Relaxed structures: amorphous Ge50Sb6Te44

A learned potential made each cell by melting and quenching, and DFT then relaxed it at 0 K.

A cell of the glass, with its volume free (Ge50Sb6Te44), relaxed in r2SCAN+rVV10:
100
Lattice="14.4685 0 0 0 14.4685 0 0 0 14.4685" pbc="T T T"
Te 9.806 6.457 0.027
Ge 7.158 0.657 0.23
Te 12.821 3.937 0.219
Te 4.879 13.721 0.27
Sb 5.626 9.296 0.377
Ge 11.824 11.08 0.554
Te 1.469 11.069 0.881
Ge 2.46 6.554 1.089
Te 13.71 0.028 1.221
Ge 10.306 12.947 1.341
Ge 7.978 9.988 1.463
Ge 0.248 2.503 1.606
Ge 9.95 2.332 1.737
Sb 5.066 6.174 1.653
Ge 11.864 6.054 1.772
Ge 8.134 5.836 2.049
Ge 11.37 0.366 2.472
Te 4.587 3.534 2.491
Ge 8.226 12.259 2.488
Te 7.718 1.165 2.764
Ge 5.815 13.051 2.814
Te 4.692 10.503 2.866
Te 0.792 6.694 3.064
Te 10.165 4.463 3.341
Te 8.51 8.264 3.412
Te 13.069 10.408 3.537
Ge 6.957 3.904 3.743
Sb 1.351 3.302 4.147
Ge 5.063 7.152 4.208
Ge 11.869 8.199 4.537
Ge 3.631 13.747 4.5
Te 0.887 13.44 4.632
Te 13.166 4.106 4.715
Ge 6.256 9.284 4.791
Ge 2.654 7.023 4.884
Ge 11.673 14.235 4.897
Te 8.184 12.09 5.169
Ge 12.365 11.778 5.649
Ge 0.593 1.248 5.812
Te 4.14 1.598 5.782
Te 6.208 5.482 5.861
Ge 12.685 1.795 5.969
Te 8.424 2.211 6.071
Te 1.503 9.094 6.086
Ge 9.517 14.216 6.071
Ge 13.668 7.637 6.36
Te 2.515 4.916 6.514
Te 10.646 9.716 6.543
Te 4.258 11.989 6.55
Te 11.115 5.927 7.449
Ge 0.203 5.689 7.52
Ge 2.226 1.091 7.64
Ge 6.58 12.726 7.786
Sb 6.397 1.004 7.853
Te 13.859 11.418 7.969
Ge 11.957 2.367 8.216
Ge 12.638 9.071 8.202
Te 4.846 7.756 8.417
Ge 2.959 13.274 8.515
Ge 10.086 13.494 8.505
Ge 9.576 3.079 8.626
Ge 8.749 5.671 8.651
Ge 2.482 9.021 8.652
Te 7.909 10.064 8.722
Ge 13.732 3.91 8.978
Te 12.481 0.028 9.198
Ge 3.551 5.223 9.487
Te 5.949 3.759 9.58
Te 1.609 2.695 9.732
Te 1.011 7.055 9.722
Te 8.505 0.783 9.828
Te 5.065 13.755 10.05
Ge 8.976 7.858 10.07
Sb 1.732 11.456 10.163
Ge 5.842 9.384 10.296
Ge 9.69 11.497 10.251
Sb 12.503 5.839 10.492
Te 11.345 9.162 10.654
Te 9.97 4.624 11.094
Ge 4.225 11.031 11.395
Ge 4.901 2.619 11.76
Te 7.077 7.794 12.012
Te 1.622 13.762 11.986
Te 4.094 5.208 12.235
Te 3.206 8.634 12.284
Ge 8.177 11.898 12.457
Te 10.559 0.981 12.61
Te 12.507 12.262 12.587
Ge 14.058 5.554 12.831
Ge 0.621 11.37 12.801
Ge 13.311 0.373 12.913
Ge 5.787 11.562 13.338
Te 6.941 3.048 13.677
Ge 1.887 4.947 13.69
Ge 9.748 3.37 13.791
Te 13.703 8.004 13.784
Te 9.591 9.961 13.798
Ge 9.04 13.752 13.858
Te 1.997 2.393 14.098
Ge 1.716 8.646 14.439

A cell of the glass, with its volume free (Ge50Sb6Te44), relaxed in r2SCAN+rVV10:
100
Lattice="14.4008 0 0 0 14.4008 0 0 0 14.4008" pbc="T T T"
Ge 8.582 5.66 0.056
Ge 0.641 3.765 0.404
Ge 2.363 7.465 0.518
Ge 5.119 12.769 0.535
Te 7.185 3.417 1.183
Te 6.542 10.421 1.173
Ge 8.963 11.285 1.457
Te 14.36 7.967 1.648
Ge 4.694 7.418 1.706
Te 11.31 4.391 1.803
Ge 12.968 13.82 1.804
Ge 10.006 1.805 2.006
Ge 0.905 0.427 2.14
Te 10.724 7.966 2.249
Ge 8.854 13.71 2.242
Ge 5.02 2.153 2.537
Te 7.959 7.348 2.636
Te 2.152 12.552 2.557
Te 6.25 13.951 2.79
Ge 0.614 4.167 2.909
Te 3.642 9.507 2.964
Te 4.41 5.315 3.416
Ge 8.496 3.177 3.634
Ge 9.842 10.054 3.622
Te 2.15 2.128 3.747
Te 11.97 1.001 3.775
Ge 1.532 8.233 3.776
Te 12.207 11.358 3.898
Ge 12.755 3.978 4.096
Ge 1.969 5.823 4.174
Ge 10.378 13.343 4.296
Ge 8.37 5.524 4.464
Te 12.619 6.711 4.873
Sb 3.256 13.54 4.953
Te 6.327 2.572 5.175
Ge 6.187 5.312 5.83
Ge 10.117 6.659 5.788
Te 5.368 9.122 5.832
Te 0.935 9.476 6.016
Ge 9.4 9.024 6.094
Te 6.974 12.921 6.299
Ge 4.651 11.687 6.361
Te 0.816 13.428 6.458
Ge 1.39 5.395 6.557
Ge 12.612 11.699 6.65
Te 10.613 2.623 6.858
Te 0.201 3.056 6.901
Te 10.519 13.528 6.889
Sb 14.029 7.26 7.41
Ge 10.249 5.075 7.646
Ge 7.335 8.858 7.573
Ge 8.073 1.992 7.679
Sb 11.315 9.515 7.923
Te 3.537 5.072 8.081
Ge 3.37 8.786 8.123
Ge 7.464 11.271 8.234
Te 3.966 0.897 8.339
Te 7.736 4.704 8.312
Ge 2.239 2.87 8.55
Ge 3.677 11.357 8.669
Ge 2.074 13.338 8.878
Te 12.151 5.399 9.393
Sb 9.897 11.509 9.45
Te 12.489 0.583 9.614
Te 14.259 11.176 9.787
Te 5.562 8.15 9.873
Ge 5.793 11.852 9.887
Te 1.339 7.687 10.029
Te 8.602 0.761 10.227
Ge 12.102 7.966 10.285
Ge 0.493 0.234 10.493
Ge 12.155 12.589 10.588
Te 1.198 2.739 10.947
Te 9.472 7.853 10.923
Ge 6.251 14.078 10.863
Ge 7.293 5.817 11.037
Te 5.406 3.733 11.22
Ge 4.132 1.005 11.306
Ge 3.559 7.393 11.575
Ge 8.962 10.333 11.713
Ge 0.085 9.406 11.886
Te 3.199 12.811 12.003
Te 9.396 4.218 12.14
Sb 6.311 10.418 12.08
Ge 7.59 2.27 12.373
Ge 0.991 13.891 12.824
Ge 11.879 12.431 13.101
Te 2.17 5.339 13.247
Te 12.735 6.867 13.172
Te 2.725 9.452 13.177
Te 7.228 13.103 13.154
Te 6.365 6.886 13.431
Sb 12.566 4.008 13.713
Ge 4.893 4.439 13.827
Ge 10.279 7.845 13.784
Ge 10.365 10.509 13.811
Te 11.715 0.531 13.989
Te 14.267 11.769 13.991
Te 4.163 1.473 14.305
Ge 1.56 1.431 14.396

A cell of the glass, with its volume free (Ge50Sb6Te44), relaxed in r2SCAN+rVV10:
100
Lattice="14.4618 0 0 0 14.4618 0 0 0 14.4618" pbc="T T T"
Ge 6.269 2.81 0.13
Te 1.227 6.721 0.452
Ge 8.511 14.327 0.726
Ge 4.671 1.06 0.77
Ge 12.295 13.073 0.906
Sb 1.852 12.977 1.077
Ge 5.442 4.888 1.211
Sb 8.613 2.458 1.415
Ge 2.652 2.318 1.622
Sb 6.05 13.403 1.7
Te 7.491 9.897 2.149
Te 12.007 4.559 2.214
Ge 13.929 9.709 2.244
Ge 10.199 13.216 2.166
Ge 12.701 2.065 2.281
Ge 14.098 12.156 2.394
Te 3.276 8.637 2.492
Te 11.403 8.955 2.503
Te 3.257 4.681 2.624
Te 7.395 5.658 2.762
Ge 3.755 12.51 2.93
Te 0.635 1.37 3.229
Ge 9.654 10.966 3.205
Ge 6.989 3.073 3.549
Te 10.936 0.684 3.826
Ge 0.995 8.625 3.946
Ge 4.99 6.867 4.235
Ge 6.123 9.199 4.286
Ge 4.018 10.522 4.348
Te 0.043 6.194 4.451
Te 7.208 13.715 4.739
Te 3.193 14.299 4.744
Te 13.689 11.998 4.958
Te 10.056 6.532 5.138
Ge 5.579 1.351 5.299
Ge 11.709 8.705 5.323
Ge 13.253 0.083 5.709
Te 8.352 3.253 5.886
Ge 2.076 9.888 5.89
Te 9.819 10.739 5.858
Te 2.629 3.43 6.158
Ge 7.563 9.415 6.234
Ge 5.081 12.841 6.247
Te 12.336 3.23 6.257
Sb 6.388 5.212 6.461
Ge 1.645 5.88 6.515
Te 3.52 7.751 6.706
Ge 8.193 7.126 6.854
Ge 12.23 5.836 7.013
Te 11.209 13.852 7.43
Ge 1.67 11.769 7.712
Te 0.788 0.035 7.787
Ge 5.021 0.465 7.851
Ge 10.971 1.915 8.224
Te 6.206 10.356 8.189
Ge 0.078 2.84 8.253
Ge 4.205 2.902 8.286
Te 13.837 10.633 8.542
Te 7.537 0.056 8.724
Te 0.3 5.653 8.787
Ge 6.205 4.293 9.021
Ge 8.547 2.533 9.087
Ge 9.017 7.294 9.143
Te 10.389 9.462 9.265
Te 10.783 5.357 9.408
Ge 13.163 13.793 9.525
Ge 3.226 14.42 9.679
Te 3.385 11.581 9.948
Te 4.94 6.496 9.977
Ge 8.2 11.052 10.037
Ge 12.766 7.136 10.117
Te 12.73 2.062 10.232
Te 2.323 2.851 10.162
Te 2.079 8.212 10.866
Ge 0.047 9.861 10.935
Ge 7.333 7.217 10.982
Ge 6.687 13.214 11.218
Te 5.131 0.917 11.398
Te 10.495 12.784 11.477
Te 9.115 2.283 11.829
Ge 1.529 11.596 11.788
Te 13.39 5.467 12.133
Te 7.251 9.548 12.054
Ge 6.658 3.479 12.203
Sb 3.678 4.582 12.172
Ge 1.43 6.153 12.363
Te 0.123 13.677 12.361
Ge 8.559 14.224 12.617
Sb 12.578 9.441 12.701
Ge 7.554 5.734 12.934
Ge 12.487 12.138 13.085
Ge 3.481 14.439 13.335
Te 1.759 2.554 13.654
Te 5.381 12.134 13.69
Te 9.803 6.495 13.98
Te 5.26 6.842 13.957
Te 2.376 10.482 14.088
Te 12.241 1.068 14.385
Ge 10.67 3.954 14.44
Ge 0.122 9.029 14.454

A cell of the glass, with its volume free (Ge50Sb6Te44), relaxed in r2SCAN+rVV10:
100
Lattice="14.3726 0 0 0 14.3726 0 0 0 14.3726" pbc="T T T"
Ge 4.622 9.62 0.095
Te 7.484 10.181 0.214
Te 11.892 4.868 0.277
Ge 7.605 2.563 0.422
Ge 1.472 6.159 0.444
Te 1.666 8.872 0.524
Sb 4.994 3.157 0.631
Ge 10.029 6.835 0.561
Ge 2.303 13.351 0.599
Ge 8.542 0.284 1.086
Ge 5.105 7.422 1.374
Sb 13.461 10.083 1.754
Te 8.07 4.742 1.916
Ge 13.784 5.589 1.946
Ge 6.457 12.506 1.889
Te 3.952 11.471 2.06
Te 10.81 1.703 2.375
Ge 1.67 2.561 2.474
Te 3.081 6.16 2.633
Te 5.427 0.732 2.994
Ge 12.701 14.058 2.952
Te 1.545 14.356 3.025
Te 11.215 11.594 3.095
Ge 4.041 3.506 3.175
Ge 10.415 6.639 3.228
Ge 6.514 7.378 3.48
Te 13.018 7.584 3.539
Te 13.92 3.604 3.668
Te 8.788 8.81 3.694
Ge 9.147 3.175 3.772
Te 1.017 11.159 4.305
Ge 6.759 12.075 4.462
Te 8.855 13.714 4.511
Ge 7.383 1.514 4.559
Te 4.926 9.092 4.91
Te 6.045 5.274 5.06
Te 10.052 5.041 5.372
Ge 11.677 10.254 5.477
Te 12.861 0.05 5.641
Sb 1.318 8.685 5.749
Te 4.699 13.266 5.818
Ge 13.513 11.904 5.969
Te 1.662 4.997 6.065
Sb 7.496 10.199 6.308
Ge 6.152 1.014 6.707
Ge 5.172 7.143 6.672
Ge 10.103 14.129 6.993
Te 2.087 1.499 7.176
Sb 13.244 8.045 7.242
Te 10.104 11.401 7.331
Te 9.465 7.359 7.712
Ge 14.11 5.475 7.818
Te 12.337 3.489 7.857
Te 2.467 10.219 7.893
Ge 5.784 11.879 7.952
Ge 0.53 11.964 8.034
Ge 4.446 2.222 8.115
Sb 2.976 6.589 8.067
Ge 6.945 7.33 8.391
Te 7.568 13.891 8.417
Te 8.04 3.405 8.678
Ge 1.88 13.871 8.809
Ge 4.23 4.495 9.091
Ge 10.269 5.01 9.452
Te 11.686 0.149 9.619
Ge 6.473 5.258 9.642
Ge 4.093 12.995 9.611
Ge 14.354 8.624 9.665
Te 6.571 9.352 10.032
Te 13.436 11.169 10.106
Ge 4.875 0.923 10.177
Ge 9.327 8.994 10.187
Ge 12.956 2.541 10.356
Te 0.44 5.087 10.471
Te 12.152 7.313 10.628
Te 0.681 0.601 10.921
Ge 2.813 4.117 11.07
Ge 9.761 0.793 11.276
Ge 7.132 1.256 11.259
Te 9.547 11.687 11.345
Te 3.5 8.088 11.515
Ge 3.028 1.718 11.618
Te 10.406 3.327 11.933
Te 9.113 6.898 12.048
Te 3.435 12.037 11.986
Ge 6.879 5.574 12.081
Ge 0.899 11.117 12.095
Ge 1.022 8.635 12.274
Ge 6.981 11.5 12.255
Ge 7.799 3.333 12.484
Ge 3.147 5.842 12.827
Ge 13.475 6.951 12.986
Te 6.485 14.044 13.336
Te 10.633 0.049 13.69
Ge 10.177 11.612 13.913
Ge 3.161 1.348 14.026
Ge 5.273 5.639 13.99
Te 11.819 8.917 14.008
Te 14 12.336 14.057
Te 0.93 2.812 14.324

A cell of the glass, with its volume free (Ge50Sb6Te44), relaxed in r2SCAN+rVV10:
100
Lattice="14.5469 0 0 0 14.5469 0 0 0 14.5469" pbc="T T T"
Te 11.925 4.318 0.11
Te 9.84 1.219 0.232
Te 7.906 4.76 0.406
Ge 8.951 7.17 0.475
Ge 8.131 12.24 0.464
Ge 6.919 8.559 0.645
Te 14.057 0.626 0.698
Te 0.135 7.116 1.048
Ge 4.655 7.635 1.002
Te 3.223 9.856 0.991
Te 4.315 13.739 1.011
Sb 4.979 3.715 1.498
Ge 9.917 3.536 1.747
Ge 13.709 10.993 1.729
Te 11.203 10.125 1.88
Ge 12.513 5.99 1.98
Ge 9.223 13.878 1.967
Ge 10.621 7.565 2.237
Te 1.927 3.574 2.278
Te 7.498 10.502 2.35
Ge 13.293 13.362 2.387
Ge 5.287 1.15 2.512
Ge 4.611 11.407 2.884
Ge 1.635 6.151 2.969
Ge 12.961 2.571 3.178
Ge 4.054 6.842 3.24
Ge 7.438 0.279 3.36
Ge 11.124 13.823 3.533
Te 0.342 10.049 3.888
Te 5.428 4.837 4.138
Ge 2.15 12.029 4.121
Ge 12.643 4.854 4.154
Te 8.557 2.446 4.376
Te 9.232 7.172 4.37
Ge 0.164 13.534 4.411
Ge 11.088 1.558 4.61
Te 4.937 8.916 4.554
Te 3.968 0.84 4.797
Ge 2.367 2.95 4.847
Te 0.069 6.31 5.078
Te 0.009 1.547 5.219
Sb 10.89 11.867 5.349
Ge 10.558 5.159 5.576
Sb 7.01 0.163 6.016
Te 5.878 11.9 6.108
Ge 13.308 12.714 6.28
Ge 2.998 8.754 6.468
Ge 2.171 4.915 6.578
Te 2.682 11.475 6.757
Ge 6.03 6.604 6.968
Ge 10.979 1.135 7.095
Te 9.384 13.524 7.239
Te 11.788 6.831 7.378
Te 8.964 9.583 7.389
Te 14.446 10.727 7.573
Te 8.322 3.978 7.688
Ge 12.89 14.451 7.962
Te 4.528 4.615 8.231
Ge 0.481 3.793 8.263
Ge 6.735 10.644 8.308
Te 4.933 8.624 8.452
Ge 10.595 3.081 8.647
Ge 7.873 6.358 8.709
Ge 12.672 4.699 8.757
Te 1.111 7.343 8.798
Ge 0.034 1.416 8.883
Te 2.146 14.496 9.062
Ge 9.885 7.779 9.216
Te 6.383 0.14 9.568
Ge 3.088 5.957 10.045
Te 12.151 13.166 10.093
Ge 14.406 11.564 10.323
Ge 6.928 3.285 10.394
Ge 1.747 3.936 10.377
Te 12.591 9.5 10.516
Sb 3.485 1.87 10.697
Sb 6.395 12.086 10.702
Ge 9.235 12.195 10.663
Ge 8.518 0.076 11.128
Te 9.609 2.558 11.075
Te 7.037 5.839 11.193
Ge 14.404 7.663 11.163
Te 2.735 9.859 11.201
Te 12.741 5.518 11.307
Te 13.394 1.644 11.355
Ge 4.663 7.472 11.434
Sb 0.321 3.747 12.596
Te 9.939 7.685 12.692
Te 6.497 9.551 12.85
Ge 0.267 14.159 12.806
Te 5.923 2.666 13.006
Ge 1.43 8.593 13.155
Ge 4.226 11.049 13.181
Te 2.324 1.35 13.252
Te 10.166 11.97 13.258
Ge 7.496 0.648 13.353
Ge 11.703 9.626 13.383
Te 3.751 6.082 13.662
Ge 6.179 13.124 13.715
Te 0.137 11.06 13.833

A cell of the glass, with its volume free (Ge50Sb6Te44), relaxed in r2SCAN+rVV10:
100
Lattice="14.5675 0 0 0 14.5675 0 0 0 14.5675" pbc="T T T"
Te 10.056 11.619 0.209
Te 6.337 1.485 0.285
Ge 0.975 4.004 0.27
Ge 6.28 4.228 0.456
Ge 14.474 9.07 0.556
Ge 2.715 5.756 0.659
Te 8.745 7.132 0.736
Ge 8.791 4.453 0.892
Te 12.814 1.273 1.016
Sb 8.904 0.745 1.44
Ge 11.562 3.78 1.44
Te 2.267 2.078 1.65
Ge 11.308 9.819 1.64
Ge 8.041 12.744 1.555
Ge 1.743 7.797 1.697
Te 3.829 9.374 1.787
Te 13.909 5.124 2.053
Sb 4.161 4.316 2.469
Te 13.649 10.686 2.451
Ge 9.809 8.234 2.852
Ge 8.137 4.128 3.276
Sb 7.037 1.65 3.439
Sb 14.471 2.422 3.373
Te 6.556 6.166 3.811
Ge 8.483 11.985 3.86
Te 11.419 6.547 4.091
Te 3.512 12.437 4.095
Te 11.012 12.607 4.106
Te 7.876 9.456 4.161
Te 1.246 7.777 4.271
Te 11.471 2.454 4.643
Te 14.351 14.292 4.606
Ge 2.77 5.633 4.732
Ge 9.92 4.55 4.934
Te 4.463 1.769 5.389
Te 0.854 4.05 5.833
Ge 7.245 12.899 5.8
Te 8.42 0.751 5.947
Ge 2.167 13.886 5.93
Te 4.742 9.803 6.263
Ge 6.595 6.238 6.468
Ge 4.758 12.61 6.471
Ge 13.502 1.429 6.565
Ge 11.067 12.22 6.706
Ge 4.072 6.167 6.92
Ge 10.499 8.051 6.967
Te 12.526 9.978 6.982
Ge 2.744 2.701 7.059
Ge 6.473 2.243 7.286
Te 8.827 4.94 7.307
Ge 6.905 8.574 7.332
Te 1.072 11.735 7.273
Ge 8.747 12.019 7.563
Te 0.373 6.971 7.988
Ge 8.941 9.655 8.132
Te 12.386 14.007 8.122
Ge 3.821 8.294 8.31
Te 1.415 0.972 8.489
Te 12.395 3.833 8.741
Te 4.187 4.208 8.726
Te 5.963 0.171 9.035
Sb 10.187 1.302 9.1
Ge 8.469 13.772 9.313
Ge 11.271 7.529 9.358
Ge 13.208 6.109 9.739
Ge 1.771 8.332 9.725
Ge 12.483 9.638 9.706
Ge 0.138 2.957 9.767
Ge 1.048 12.082 9.839
Te 5.911 7.907 9.87
Te 3.596 11.576 10.422
Ge 8.919 9.702 10.575
Ge 2.292 4.019 10.666
Ge 0.138 9.972 10.691
Te 8.406 3.029 10.937
Te 10.97 11.343 10.896
Ge 6.614 10.552 10.999
Ge 2.293 6.45 11.289
Te 9.594 7.304 11.316
Ge 13.908 1.358 11.484
Te 11.4 0.478 11.617
Ge 0.733 13.88 11.604
Ge 6.476 1.169 11.651
Te 8.004 13.405 11.906
Sb 3.39 14.458 11.979
Te 14.38 6.36 12.168
Te 6.084 5.488 12.688
Te 3.237 2.64 12.805
Ge 2.967 10.865 12.89
Ge 0.558 10.395 13.099
Ge 9.818 2.273 13.173
Te 11.723 4.236 13.208
Ge 3.831 6.687 13.228
Ge 13.83 2.658 13.585
Te 6.761 9.864 13.65
Te 14.101 12.739 13.615
Ge 4.297 9.047 13.831
Ge 6.32 12.572 14.173
Te 12.161 8.071 14.448
Te 3.513 12.917 14.514
